Relaxed structures from a DFT study of these cases:
- an O vacancy with added NH near the interface of amorphous SiO2 on amorphous InGaZnO4
- an O vacancy near the interface of amorphous SiO2 on amorphous InGaZnO4

They can include metastable forms and reference structures, such as a clean host or a free molecule. Learned potentials proposed many of the starting structures, and made any amorphous part.

A periodic cell (Ga20HIn20NO149Si35Zn20, charge +2), relaxed in r2SCAN:
246
Lattice="11 0 0 0 11 0 0 0 26.3236" pbc="T T T"
O 6.885 4.525 0.015
Si 9.327 10.075 0.089
O 4.729 10.267 0.136
O 7.632 9.958 0.178
O 6.73 1.883 0.424
O 9.778 0.539 0.458
O 1.572 7.454 0.514
Zn 8.857 2.138 0.578
O 4.643 3.738 0.583
Zn 0.465 5.779 0.571
Ga 6.289 0.143 0.732
O 2.155 2.496 0.737
O 2.063 10.393 0.818
In 5.422 5.79 0.93
O 9.564 6.011 1.007
O 10.026 9.026 1.145
O 6.661 7.464 1.161
In 8.656 7.577 1.893
Ga 0.94 8.746 1.862
Zn 3.029 3.873 1.965
In 1.879 0.998 2.192
O 9.107 3.227 2.16
O 1.1 4.742 2.201
O 6.07 10.824 2.51
Zn 4.612 9.416 2.641
O 4.333 5.418 2.694
O 2.716 8.472 2.828
Ga 10.733 3.624 2.867
O 10.989 7.493 3.075
O 6.059 2.874 3.217
O 0.733 10.265 3.155
O 3.504 10.96 3.323
O 0.51 2.049 3.394
Zn 7.9 2.455 3.392
O 3.198 2.575 3.469
Zn 3.698 7.019 3.724
O 8.195 8.574 3.675
Ga 5.587 4.544 3.804
O 7.052 5.662 3.909
Zn 0.85 5.934 3.869
Zn 7.42 10.313 3.861
In 5.033 1.243 4.001
Ga 2.256 9.845 4.142
O 8.571 0.855 4.249
O 5.153 8.274 4.212
O 10.401 4.542 4.513
In 10.655 0.629 4.685
Zn 6.86 7.45 4.816
In 10.005 8.192 4.774
O 2.446 6.173 4.953
Ga 2.566 2.231 5.17
In 8.446 4.957 5.336
O 6.185 10.955 5.292
O 1.764 0.593 5.438
O 4.819 4.646 5.481
O 7.297 3.219 5.698
O 2.705 9.05 5.711
O 10.599 9.85 5.77
O 8.65 6.968 5.863
Zn 5.035 9.388 5.913
O 4.272 1.923 5.958
O 0.252 7.038 6.122
O 10.074 1.877 6.345
O 1.871 3.578 6.298
Zn 10.861 3.658 6.336
Ga 3.174 4.987 6.263
In 7.885 1.251 6.364
Ga 1.965 7.551 6.504
Ga 5.654 3.531 6.764
O 6.225 7.99 6.827
O 9.425 4.791 7.317
In 2.043 10.508 7.263
O 3.221 6.461 7.414
Ga 10.023 6.645 7.48
O 8.172 10.514 7.485
Zn 10.038 9.843 7.621
O 4.289 10.175 7.592
Ga 4.553 0.995 7.686
O 6.157 1.885 7.708
O 6.474 4.933 7.847
O 3.979 3.949 7.892
Zn 5.301 6.643 7.936
Ga 7.515 8.815 7.852
O 1.664 8.613 8.192
O 2.794 1.273 8.312
Zn 10.354 1.649 8.338
O 9.223 8.129 8.298
Ga 2.393 3.068 8.426
O 0.347 10.99 8.442
O 8.497 2.251 8.585
Ga 7.978 4.079 8.611
O 0.437 6.141 8.733
O 0.556 3.231 8.761
In 2.328 6.975 9.417
Ga 6.875 1.495 9.537
O 4.474 7.61 9.474
O 6.861 9.104 9.569
Ga 10.827 4.688 9.655
O 5.107 0.714 9.766
Zn 4.885 4.201 9.787
In 4.787 9.627 9.75
O 8.981 4.936 9.954
Zn 0.939 9.646 9.958
O 6.63 3.32 10.078
O 3.152 3.112 10.226
O 3.545 5.618 10.619
O 2.827 10.133 10.716
In 3.063 1.156 10.8
In 8.432 9.577 10.8
O 10.327 10.381 10.798
O 6.379 5.93 10.932
O 7.734 0.782 11.071
O 1.396 8.003 11.109
Ga 8.134 6.06 11.191
O 0.616 4.992 11.304
Ga 4.848 6.811 11.274
O 9.12 7.534 11.528
O 9.74 2.603 11.551
Zn 2.459 4.299 11.559
Ga 10.517 0.932 11.776
O 1.218 1.632 11.937
In 7.757 2.964 11.864
O 4.71 8.546 11.992
In 0.113 6.893 12.359
Zn 10.797 3.8 12.659
In 2.646 8.954 12.703
O 7.514 9.429 12.69
O 3.641 1.398 12.829
O 8.447 5.088 12.844
O 5.99 2.811 12.902
Zn 7.838 0.316 13.186
O 4.42 5.936 13.195
O 9.865 0.09 13.363
O 5.873 0.151 13.403
Ga 5.737 9.232 13.441
Si 5.091 1.568 13.52
O 2.353 4.216 13.491
N 9.816 5.358 13.465
O 2.029 6.901 13.497
Zn 8.506 8.013 13.55
H 5.198 5.638 13.737
O 10.387 8.418 13.717
O 1.328 10.255 13.73
In 1.893 1.904 13.953
Si 2.96 5.66 13.991
Si 10.787 9.941 14.123
O 10.849 2.66 14.248
O 8.149 2.013 14.266
O 6.652 7.795 14.379
O 4.07 9.294 14.436
O 4.899 2.063 15.031
O 6.249 5.244 14.984
Si 9.51 2.442 15.098
In 6.541 3.258 15.168
Si 9.566 5.348 15.2
O 8.519 6.531 15.547
Si 6.875 6.635 15.497
O 8.881 3.907 15.63
O 3.338 5.663 15.558
O 10.343 10.056 15.685
O 2.085 2.05 15.924
O 10.947 5.488 16.015
Si 4.059 9.713 16.024
O 5.438 10.532 16.27
O 9.773 1.522 16.376
O 2.769 10.568 16.446
O 7.92 10.751 16.64
Si 9.525 10.956 16.74
O 6.393 7.054 16.959
O 4.138 8.421 16.972
Si 2.46 1.036 17.092
O 4.534 3.826 17.051
Si 3.49 5.083 17.062
Si 6.5 0.193 17.27
O 6.329 1.861 17.285
O 1.994 4.723 17.57
Si 0.497 5.36 17.556
Si 5.094 7.458 17.84
O 3.785 1.462 17.956
Si 4.955 2.546 17.958
O 4.19 6.136 18.075
O 1.28 0.968 18.183
O 0.552 6.863 18.167
O 10.027 10.643 18.227
O 10.493 4.435 18.428
O 6.31 10.706 18.794
Si 10.981 0.657 19.069
O 5.705 8.153 19.173
O 10.069 1.972 19.323
O 5.37 3.038 19.429
O 2.543 8.057 19.518
Si 1.1 7.317 19.62
Si 10.319 3.501 19.754
Si 5.762 9.633 19.883
O 4.224 9.914 20.305
O 3.144 4.018 20.406
O 0.103 8.351 20.372
O 1.298 5.986 20.506
O 0.419 10.982 20.451
O 0.672 3.478 20.625
Si 4.713 3.808 20.689
O 9.103 4.049 20.691
Si 3.269 8.717 20.821
O 5.343 5.289 20.864
Si 1.771 4.553 21.058
O 6.616 9.734 21.239
Si 0.582 9.62 21.288
O 4.053 7.553 21.634
O 2.118 9.368 21.738
O 4.937 2.953 22.034
Si 5.031 6.342 22.055
Si 8.809 3.908 22.28
O 6.467 6.939 22.439
O 7.526 2.968 22.529
O 10.762 9.764 22.644
O 1.917 4.694 22.655
Si 6.689 10.314 22.775
O 6.027 0.786 22.892
O 8.887 7.98 22.855
Si 6.091 2.382 23.011
O 10.161 3.383 22.995
O 8.512 5.35 23.018
O 8.275 10.542 23.061
Si 7.842 6.825 23.233
O 4.37 5.509 23.303
Si 9.395 9.435 23.387
O 6.03 9.325 23.85
Si 2.914 5.023 23.874
O 5.771 2.861 24.531
Si 10.568 3.406 24.569
O 2.372 6.316 24.705
O 0.73 2.314 24.831
O 2.957 3.664 24.776
O 7.574 6.876 24.844
O 9.69 9.438 24.968
O 2.845 9.058 25.084
O 2.991 0.892 25.159
O 10.906 4.894 25.173
O 9.124 3.144 25.308
Si 2.241 2.342 25.436
In 6.196 8.421 25.642
In 8.714 5.237 25.652
Si 2.766 7.539 25.697
Si 3.141 10.439 25.917
Si 5.947 3.193 26.103
O 4.321 7.246 26.179

A periodic cell (Ga20HIn20NO149Si35Zn20, charge +3, net moment 1 μB), relaxed in r2SCAN:
246
Lattice="11 0 0 0 11 0 0 0 26.3236" pbc="T T T"
O 6.883 4.52 0.015
Si 9.316 10.072 0.083
O 7.62 9.963 0.188
O 4.687 10.262 0.214
O 9.783 0.532 0.447
O 6.724 1.885 0.419
Zn 8.855 2.126 0.527
Zn 0.472 5.784 0.542
O 1.576 7.453 0.516
O 4.638 3.738 0.584
Ga 6.276 0.148 0.732
O 2.131 2.503 0.733
O 2.006 10.384 0.809
In 5.432 5.79 0.931
O 9.576 6.004 1.018
O 10.023 9.028 1.14
O 6.689 7.451 1.161
Ga 0.925 8.772 1.839
Zn 3.031 3.884 1.944
In 8.678 7.574 1.914
O 9.132 3.212 2.115
In 1.832 1.009 2.17
O 1.106 4.76 2.19
O 6.066 10.872 2.519
Zn 4.577 9.466 2.578
O 4.336 5.44 2.696
Ga 10.733 3.647 2.848
O 2.683 8.502 2.818
O 10.962 7.525 3.082
O 0.704 10.301 3.159
O 3.472 0.001 3.292
Zn 7.909 2.443 3.318
O 6.083 2.912 3.254
O 0.533 2.097 3.433
O 3.22 2.626 3.469
Zn 3.691 7.053 3.689
O 8.194 8.601 3.689
Ga 5.581 4.577 3.819
Zn 0.849 5.964 3.826
O 7.048 5.699 3.918
Zn 7.395 10.336 3.871
In 5.011 1.28 3.978
Ga 2.242 9.874 4.122
O 5.133 8.328 4.165
O 8.559 0.883 4.257
O 10.374 4.581 4.486
In 10.644 0.65 4.687
Zn 6.832 7.49 4.782
In 9.999 8.219 4.797
O 2.432 6.213 4.934
Ga 2.533 2.276 5.139
O 6.152 0.002 5.294
In 8.435 4.997 5.339
O 1.76 0.631 5.438
O 4.819 4.706 5.503
O 2.707 9.091 5.696
O 7.281 3.281 5.782
O 10.639 9.87 5.791
O 4.251 1.979 5.946
O 8.643 7.006 5.905
Zn 5.001 9.421 5.878
O 0.244 7.057 6.149
Ga 3.149 5.015 6.244
O 10.069 1.911 6.343
O 1.844 3.614 6.29
Zn 10.842 3.694 6.279
In 7.861 1.292 6.361
Ga 1.963 7.585 6.462
Ga 5.625 3.561 6.78
O 6.2 8.011 6.78
In 2.01 10.547 7.246
O 9.423 4.813 7.326
O 3.215 6.498 7.386
O 8.163 10.518 7.425
Ga 10.011 6.674 7.501
Ga 4.52 1.025 7.621
Zn 10.024 9.883 7.625
O 4.274 10.207 7.583
O 6.116 1.903 7.738
Ga 7.509 8.822 7.792
O 3.94 3.981 7.898
O 6.412 4.93 7.949
Zn 5.292 6.672 7.898
O 1.663 8.652 8.178
O 2.789 1.3 8.327
Zn 10.348 1.702 8.325
O 9.211 8.164 8.333
Ga 2.38 3.095 8.446
O 0.328 0.033 8.465
O 8.47 2.243 8.571
Ga 7.973 4.073 8.607
O 0.558 3.252 8.829
O 0.426 6.185 8.79
In 2.357 7.001 9.363
O 4.483 7.64 9.45
Ga 6.854 1.496 9.545
O 6.841 9.105 9.51
Zn 4.927 4.229 9.748
Ga 10.816 4.72 9.674
In 4.78 9.66 9.717
O 5.101 0.725 9.831
O 8.977 4.935 9.938
Zn 0.964 9.655 9.913
O 6.643 3.305 10.137
O 3.136 3.143 10.26
O 3.561 5.647 10.582
In 8.419 9.496 10.732
O 2.808 10.17 10.725
In 3.09 1.185 10.79
O 10.326 10.258 10.814
O 6.396 5.957 10.976
O 7.744 0.723 11.063
O 1.47 8.023 11.077
Ga 8.154 5.994 11.221
Ga 4.859 6.844 11.236
O 0.529 5.004 11.399
O 9.697 2.532 11.495
Zn 2.532 4.373 11.589
O 9.171 7.46 11.571
Ga 10.429 0.847 11.709
In 7.712 2.844 11.936
O 1.128 1.624 11.967
O 4.717 8.566 11.972
In 0.185 6.947 12.286
Zn 0.083 3.477 12.494
O 7.501 9.371 12.629
In 2.684 8.99 12.679
O 3.569 1.224 12.869
O 5.889 2.723 12.91
N 8.537 4.905 12.859
Zn 7.815 0.243 13.171
O 4.405 6.012 13.188
O 9.844 0.038 13.364
O 5.87 0.085 13.431
Ga 5.738 9.181 13.441
Si 5.023 1.469 13.544
O 2.327 4.31 13.474
O 2.018 6.983 13.515
Zn 8.516 8.02 13.523
O 9.652 5.354 13.604
H 5.186 5.66 13.685
O 10.411 8.355 13.719
O 1.299 10.265 13.772
In 1.775 1.51 14.005
Si 2.947 5.723 13.992
Si 10.751 9.89 14.139
O 10.8 2.686 14.219
O 8.096 1.97 14.25
O 6.709 7.773 14.388
O 4.067 9.256 14.443
O 6.313 5.206 14.898
O 4.823 1.962 15.053
Si 9.471 2.393 15.062
In 6.427 3.202 15.176
Si 9.516 5.267 15.338
Si 6.871 6.594 15.503
O 3.356 5.7 15.556
O 8.516 6.478 15.642
O 8.845 3.831 15.67
O 10.293 9.969 15.69
O 2 1.985 15.915
O 10.946 5.435 16.014
Si 4.049 9.676 16.035
O 9.792 1.452 16.309
O 5.428 10.484 16.295
O 2.762 10.55 16.431
O 7.899 10.733 16.641
Si 9.504 10.912 16.739
O 6.332 6.985 16.943
O 4.563 3.823 16.998
Si 3.496 5.074 17.044
O 4.103 8.383 16.979
Si 2.435 1.008 17.102
Si 6.484 0.172 17.283
O 6.31 1.843 17.27
O 2.006 4.669 17.536
Si 0.519 5.321 17.564
O 3.758 1.479 17.936
Si 4.943 2.545 17.946
Si 5.062 7.43 17.855
O 4.165 6.104 18.098
O 0.577 6.83 18.149
O 1.279 0.911 18.209
O 10.013 10.615 18.221
O 10.499 4.408 18.419
O 6.306 10.706 18.811
Si 10.96 0.627 19.077
O 5.707 8.145 19.157
O 10.058 1.954 19.295
O 5.352 3.051 19.407
O 2.541 8.032 19.516
Si 1.098 7.293 19.616
Si 10.314 3.475 19.75
Si 5.753 9.62 19.889
O 4.21 9.898 20.286
O 3.133 4.005 20.41
O 0.098 8.33 20.357
O 1.279 5.957 20.495
O 0.367 10.963 20.469
O 0.667 3.448 20.619
Si 4.705 3.807 20.686
O 9.094 4.026 20.673
Si 3.258 8.706 20.817
O 5.333 5.289 20.856
Si 1.758 4.53 21.063
Si 0.564 9.594 21.291
O 6.593 9.711 21.252
O 4.045 7.549 21.635
O 2.106 9.361 21.726
O 4.941 2.944 22.02
Si 5.019 6.335 22.055
Si 8.802 3.895 22.266
O 6.449 6.936 22.449
O 7.527 2.949 22.523
O 1.899 4.686 22.659
O 10.761 9.723 22.657
O 8.87 7.968 22.842
Si 6.68 10.307 22.783
O 6.018 0.778 22.891
Si 6.089 2.375 23.006
O 10.163 3.382 22.974
O 8.501 5.339 22.989
O 8.27 10.531 23.047
Si 7.835 6.808 23.222
O 4.357 5.493 23.295
Si 9.38 9.417 23.382
Si 2.905 5.013 23.873
O 6.024 9.336 23.877
O 5.764 2.86 24.524
Si 10.564 3.408 24.548
O 2.376 6.305 24.715
O 0.719 2.31 24.821
O 2.951 3.652 24.774
O 7.58 6.857 24.837
O 9.658 9.417 24.967
O 2.848 9.052 25.09
O 2.98 0.883 25.176
O 10.901 4.894 25.161
O 9.113 3.15 25.277
Si 2.227 2.336 25.431
In 6.223 8.399 25.645
In 8.716 5.235 25.664
Si 2.773 7.532 25.701
Si 3.116 10.43 25.932
Si 5.94 3.195 26.095
O 4.33 7.246 26.185

A periodic cell (Ga20HIn20NO149Si35Zn20, charge +4), relaxed in r2SCAN:
246
Lattice="11 0 0 0 11 0 0 0 26.3236" pbc="T T T"
O 6.912 4.529 0.007
Si 9.35 10.074 0.106
O 4.734 10.255 0.134
O 7.655 9.977 0.196
O 9.843 0.521 0.505
O 6.769 1.889 0.453
Zn 8.904 2.108 0.484
Zn 0.483 5.78 0.531
O 1.583 7.454 0.498
O 4.678 3.73 0.596
Ga 6.291 0.147 0.714
O 2.147 2.494 0.714
O 2.058 10.377 0.79
In 5.437 5.797 0.907
O 9.582 5.99 1
O 6.666 7.474 1.148
O 10.033 9.007 1.154
Ga 0.925 8.741 1.825
Zn 3.038 3.873 1.914
In 8.654 7.557 1.862
In 1.834 0.989 2.133
O 9.166 3.19 2.084
O 1.112 4.743 2.177
O 6.025 10.846 2.493
Zn 4.557 9.44 2.575
O 4.317 5.437 2.667
Ga 10.753 3.623 2.831
O 2.687 8.484 2.809
O 10.985 7.498 3.071
O 0.688 10.278 3.129
Zn 7.89 2.417 3.212
O 6.074 2.884 3.258
O 3.45 10.979 3.297
O 3.211 2.609 3.43
O 0.573 2.089 3.46
O 8.174 8.569 3.648
Zn 3.674 7.03 3.684
Ga 5.546 4.553 3.78
Zn 0.85 5.936 3.806
Zn 7.38 10.302 3.801
O 7.009 5.678 3.873
In 4.984 1.259 3.963
Ga 2.217 9.854 4.112
O 8.535 0.863 4.177
O 5.116 8.306 4.183
O 10.37 4.545 4.472
In 10.604 0.607 4.628
In 9.979 8.189 4.747
Zn 6.824 7.468 4.759
O 2.419 6.174 4.933
Ga 2.439 2.219 5.058
In 8.419 4.963 5.255
O 6.172 10.975 5.26
O 1.684 0.566 5.417
O 4.781 4.658 5.468
O 2.622 9.05 5.687
O 7.282 3.275 5.79
O 8.621 6.959 5.843
O 10.473 9.862 5.782
O 4.141 1.902 5.882
Zn 5.006 9.404 5.865
O 0.218 7.041 6.119
Ga 3.113 4.952 6.22
In 7.825 1.231 6.269
O 10.02 1.843 6.312
O 1.792 3.555 6.279
Zn 10.783 3.629 6.251
Ga 1.94 7.529 6.453
Ga 5.612 3.555 6.74
O 6.181 7.997 6.802
In 1.905 10.486 7.229
O 9.393 4.799 7.301
O 3.177 6.431 7.391
Ga 9.966 6.654 7.431
Ga 4.406 0.985 7.548
O 4.223 10.154 7.534
O 6.035 1.847 7.581
Zn 9.909 9.849 7.618
O 8.033 10.547 7.581
O 3.898 3.9 7.856
O 6.376 4.942 7.902
Zn 5.225 6.65 7.853
Ga 7.443 8.796 7.867
O 1.626 8.607 8.188
O 2.675 1.241 8.274
Zn 10.27 1.634 8.302
O 9.146 8.095 8.31
Ga 2.285 3.037 8.352
O 8.416 2.266 8.496
Ga 7.948 4.071 8.485
O 0.225 10.95 8.493
O 0.466 3.202 8.792
O 0.379 6.167 8.766
Ga 6.756 1.459 9.288
In 2.313 6.969 9.366
O 4.443 7.605 9.452
Ga 10.778 4.697 9.617
O 6.811 8.948 9.624
O 4.974 0.71 9.683
Zn 4.793 4.147 9.699
In 4.733 9.633 9.665
O 8.919 4.849 9.945
Zn 0.888 9.608 9.944
O 6.499 3.243 10.011
O 2.999 3.109 10.2
O 3.549 5.607 10.59
In 3.051 1.155 10.745
O 2.76 10.143 10.73
O 7.541 0.676 10.768
In 8.318 9.721 10.788
Ga 8.098 6.194 10.857
O 10.31 10.252 10.966
O 6.394 5.911 11.074
O 1.429 7.961 11.092
Ga 4.848 6.828 11.223
O 0.479 4.936 11.372
Zn 2.443 4.356 11.538
O 9.132 7.433 11.6
O 9.561 2.337 11.671
In 7.559 2.581 11.7
Ga 10.519 0.752 11.975
O 4.738 8.563 11.968
O 1.118 1.712 12.127
Zn 10.946 3.421 12.412
In 0.173 6.898 12.353
In 2.687 8.953 12.675
O 3.626 1.335 12.791
O 7.566 9.544 12.759
O 5.985 2.772 12.961
O 8.759 4.966 13.097
O 4.462 5.974 13.18
Ga 5.759 9.222 13.426
O 5.916 0.163 13.513
Si 5.052 1.536 13.53
O 2.448 4.218 13.477
O 2.062 6.876 13.496
Zn 8.515 8.045 13.468
O 9.885 0.017 13.601
N 9.718 5.444 13.702
H 5.264 5.643 13.653
O 1.329 10.115 13.738
Zn 7.885 0.194 13.844
O 10.385 8.303 13.793
Si 3.03 5.673 14
In 2.038 2.096 14.055
O 10.782 2.981 14.288
O 6.745 7.752 14.32
Si 10.84 9.807 14.254
O 4.128 9.261 14.444
O 8.128 2.054 14.484
O 6.389 5.217 14.924
O 4.723 2.088 15.002
Si 9.54 2.513 15.21
In 6.42 3.226 15.27
Si 6.913 6.63 15.491
Si 9.598 5.329 15.562
O 3.415 5.645 15.562
O 8.561 6.542 15.7
O 10.434 9.902 15.826
O 8.929 3.903 15.918
O 1.976 2.115 16.025
Si 4.102 9.739 16.019
O 0.052 5.556 16.139
O 9.992 1.454 16.315
O 5.511 10.521 16.257
O 2.838 10.662 16.361
O 7.995 10.829 16.512
Si 9.619 10.934 16.765
O 6.347 7.092 16.895
O 4.125 8.486 17.021
Si 2.462 1.056 17.126
O 4.648 3.852 17.052
Si 3.572 5.1 17.085
Si 6.576 0.198 17.243
O 6.34 1.868 17.245
O 2.096 4.71 17.613
Si 0.634 5.41 17.676
Si 5.104 7.512 17.854
O 3.791 1.515 17.967
Si 4.993 2.558 17.998
O 4.235 6.169 18.091
O 1.314 0.848 18.227
O 0.72 6.924 18.224
O 9.978 10.679 18.295
O 10.572 4.515 18.491
O 6.451 10.714 18.763
Si 10.987 0.668 19.121
O 5.79 8.187 19.152
O 10.129 2.03 19.285
O 5.439 3.051 19.449
O 2.681 8.11 19.581
Si 1.247 7.363 19.693
Si 10.365 3.54 19.787
Si 5.886 9.659 19.881
O 4.362 9.977 20.314
O 3.185 3.96 20.39
O 0.24 8.383 20.439
O 0.376 0.028 20.528
O 1.433 5.997 20.523
O 0.712 3.499 20.653
Si 4.755 3.82 20.711
O 9.128 4.078 20.691
O 5.321 5.327 20.866
Si 3.388 8.811 20.873
Si 1.845 4.542 21.072
O 6.756 9.746 21.221
Si 0.671 9.674 21.351
O 4.142 7.64 21.706
O 2.235 9.516 21.744
O 4.984 2.975 22.055
Si 5.079 6.379 22.08
Si 8.85 3.935 22.285
O 6.54 6.934 22.42
O 7.564 3.006 22.539
O 1.998 4.673 22.663
O 10.88 9.745 22.728
Si 6.796 10.335 22.762
O 6.108 0.795 22.854
O 8.949 8.002 22.857
Si 6.145 2.388 23.017
O 10.213 3.395 22.962
O 8.581 5.371 23.043
O 8.379 10.574 23.053
Si 7.904 6.85 23.236
O 4.428 5.541 23.333
Si 9.472 9.445 23.405
O 6.128 9.346 23.832
Si 2.976 5.023 23.888
O 5.811 2.828 24.546
Si 10.609 3.409 24.535
O 2.396 6.303 24.709
O 0.767 2.313 24.793
O 3.011 3.662 24.788
O 7.616 6.896 24.844
O 9.713 9.436 24.994
O 3.016 0.888 25.15
O 2.86 9.052 25.058
O 10.934 4.89 25.158
O 9.151 3.14 25.251
Si 2.268 2.339 25.411
In 8.742 5.231 25.625
In 6.226 8.426 25.621
Si 2.783 7.538 25.684
Si 3.148 10.431 25.894
Si 5.982 3.192 26.108
O 4.339 7.26 26.171

A periodic cell (Ga20HIn20NO149Si35Zn20, charge +4, net moment 2 μB), relaxed in r2SCAN:
246
Lattice="11 0 0 0 11 0 0 0 26.3236" pbc="T T T"
O 6.909 4.52 0.007
Si 9.345 10.069 0.105
O 7.65 9.969 0.198
O 4.716 10.247 0.166
O 6.763 1.88 0.444
O 9.836 0.516 0.501
Zn 8.894 2.104 0.483
Zn 0.485 5.775 0.524
O 1.587 7.445 0.498
O 4.673 3.723 0.593
Ga 6.287 0.141 0.716
O 2.142 2.488 0.715
O 2.036 10.367 0.79
In 5.437 5.789 0.904
O 9.586 5.983 1.004
O 6.673 7.461 1.146
O 10.034 9.004 1.151
Ga 0.928 8.743 1.818
Zn 3.037 3.869 1.914
In 8.659 7.553 1.865
In 1.822 0.986 2.133
O 9.16 3.186 2.082
O 1.113 4.738 2.172
O 6.033 10.852 2.499
Zn 4.559 9.447 2.562
O 4.319 5.437 2.665
Ga 10.749 3.622 2.826
O 2.692 8.487 2.802
O 10.989 7.499 3.068
O 0.688 10.276 3.136
Zn 7.895 2.414 3.223
O 6.078 2.886 3.257
O 3.45 10.988 3.287
O 3.215 2.619 3.44
O 0.566 2.087 3.456
O 8.18 8.572 3.647
Zn 3.684 7.035 3.678
Ga 5.549 4.555 3.777
Zn 0.856 5.935 3.797
Zn 7.384 10.304 3.808
O 7.011 5.683 3.873
In 4.986 1.263 3.964
Ga 2.226 9.854 4.104
O 8.541 0.862 4.19
O 5.121 8.314 4.178
O 10.371 4.546 4.467
In 10.61 0.608 4.639
In 9.986 8.191 4.745
Zn 6.828 7.474 4.758
O 2.423 6.181 4.925
Ga 2.451 2.228 5.068
In 8.421 4.968 5.253
O 6.175 10.981 5.266
O 1.692 0.577 5.418
O 4.785 4.664 5.465
O 2.641 9.06 5.681
O 7.289 3.276 5.789
O 8.627 6.964 5.843
O 10.49 9.857 5.789
O 4.153 1.913 5.891
Zn 5.006 9.412 5.865
O 0.225 7.039 6.118
Zn 10.786 3.632 6.244
Ga 3.118 4.962 6.216
In 7.829 1.233 6.282
O 10.024 1.847 6.323
O 1.795 3.565 6.286
Ga 1.946 7.542 6.441
Ga 5.616 3.561 6.737
O 6.186 8.011 6.805
In 1.92 10.499 7.226
O 9.401 4.8 7.295
O 3.185 6.445 7.381
Ga 9.976 6.65 7.43
O 4.228 10.169 7.541
Ga 4.415 1 7.563
O 6.047 1.86 7.594
Zn 9.927 9.836 7.626
O 8.057 10.544 7.583
Zn 5.23 6.659 7.849
O 3.903 3.917 7.855
O 6.388 4.955 7.886
Ga 7.45 8.804 7.872
O 1.621 8.617 8.168
O 2.679 1.258 8.277
Zn 10.276 1.645 8.313
O 9.141 8.075 8.325
Ga 2.288 3.054 8.355
O 8.421 2.279 8.516
Ga 7.954 4.083 8.478
O 0.235 10.961 8.486
O 0.471 3.215 8.816
O 0.381 6.173 8.781
Ga 6.749 1.496 9.319
In 2.319 6.988 9.347
O 4.443 7.628 9.441
Ga 10.774 4.705 9.64
O 6.829 8.963 9.637
O 4.979 0.73 9.689
Zn 4.79 4.171 9.7
In 4.74 9.653 9.671
O 8.911 4.887 9.938
Zn 0.904 9.652 9.942
O 6.499 3.279 10.021
O 3.01 3.134 10.199
O 3.534 5.63 10.591
Ga 8.082 6.307 10.737
O 2.777 10.168 10.73
O 7.542 0.727 10.805
In 3.043 1.183 10.761
In 8.324 9.783 10.793
O 6.396 5.964 11.005
O 10.319 10.3 10.955
O 1.459 8.008 11.066
Ga 4.839 6.846 11.21
O 0.463 4.973 11.406
Zn 2.429 4.365 11.538
O 9.164 7.442 11.574
O 9.59 2.389 11.675
In 7.592 2.66 11.707
Ga 10.538 0.8 11.975
O 4.742 8.572 11.97
O 1.144 1.737 12.107
In 0.197 6.956 12.293
Zn 10.916 3.493 12.511
In 2.706 8.979 12.677
O 3.641 1.333 12.799
O 7.572 9.522 12.75
O 6.009 2.767 12.973
O 8.639 5.033 13.061
O 4.463 5.965 13.173
Zn 8.511 8.003 13.444
Ga 5.772 9.21 13.433
O 5.926 0.151 13.513
Si 5.07 1.53 13.533
O 2.433 4.219 13.475
O 2.062 6.878 13.47
O 9.883 0.003 13.573
H 5.262 5.634 13.65
N 9.666 5.299 13.705
O 1.321 10.107 13.736
Zn 7.892 0.201 13.801
O 10.385 8.277 13.773
Si 3.025 5.672 13.99
In 2.033 2.079 14.06
Si 10.827 9.793 14.236
O 10.83 2.825 14.307
O 6.755 7.725 14.313
O 4.137 9.252 14.448
O 8.145 2.039 14.507
O 6.401 5.194 14.947
O 4.744 2.068 15.009
Si 9.568 2.468 15.236
In 6.433 3.202 15.288
Si 6.912 6.617 15.504
Si 9.593 5.339 15.569
O 3.412 5.645 15.553
O 8.548 6.524 15.759
O 10.405 9.876 15.805
O 8.983 3.885 15.913
O 2.013 2.134 16.033
Si 4.097 9.736 16.023
O 0.059 5.561 16.114
O 5.508 10.509 16.272
O 2.835 10.67 16.344
O 9.98 1.42 16.364
O 7.989 10.795 16.555
Si 9.613 10.892 16.783
O 6.315 7.109 16.883
O 4.091 8.489 17.032
Si 2.473 1.059 17.126
O 4.641 3.842 17.052
Si 3.568 5.092 17.076
Si 6.569 0.185 17.262
O 6.344 1.86 17.255
O 2.09 4.705 17.601
Si 0.628 5.402 17.661
Si 5.079 7.513 17.854
O 3.802 1.498 17.979
Si 4.994 2.553 18.002
O 4.224 6.162 18.086
O 1.322 0.844 18.221
O 0.702 6.911 18.223
O 10.008 10.63 18.303
O 10.57 4.493 18.469
O 6.427 10.716 18.785
Si -0.001 0.648 19.117
O 5.768 8.184 19.154
O 10.13 2.005 19.278
O 5.44 3.053 19.45
O 2.663 8.094 19.587
Si 1.226 7.352 19.694
Si 10.366 3.519 19.77
Si 5.863 9.651 19.892
O 4.338 9.964 20.326
O 3.185 3.972 20.386
O 0.222 8.377 20.438
O 0.398 0.021 20.527
O 1.406 5.988 20.528
O 0.714 3.484 20.637
Si 4.753 3.821 20.71
O 9.13 4.056 20.677
O 5.332 5.322 20.87
Si 3.371 8.792 20.881
Si 1.837 4.535 21.068
O 6.732 9.73 21.233
Si 0.661 9.663 21.353
O 4.131 7.623 21.708
O 2.219 9.484 21.761
O 4.976 2.971 22.052
Si 5.075 6.369 22.085
Si 8.847 3.922 22.271
O 6.53 6.936 22.435
O 7.559 2.996 22.529
O 1.991 4.659 22.66
O 10.861 9.752 22.723
Si 6.776 10.328 22.769
O 6.094 0.791 22.853
O 8.942 7.997 22.852
Si 6.138 2.384 23.011
O 10.208 3.385 22.956
O 8.578 5.363 23.018
O 8.359 10.566 23.06
Si 7.905 6.838 23.23
O 4.423 5.525 23.332
Si 9.458 9.441 23.404
O 6.105 9.351 23.848
Si 2.969 5.011 23.884
O 5.808 2.828 24.54
Si 10.602 3.401 24.53
O 2.393 6.294 24.707
O 0.76 2.305 24.794
O 3.005 3.651 24.787
O 7.625 6.882 24.841
O 9.704 9.428 24.992
O 2.859 9.044 25.062
O 3.01 0.877 25.157
O 9.145 3.133 25.247
O 10.929 4.883 25.153
Si 2.261 2.33 25.412
In 8.742 5.222 25.632
In 6.234 8.411 25.621
Si 2.785 7.528 25.682
Si 3.138 10.421 25.903
Si 5.977 3.186 26.104
O 4.342 7.249 26.165
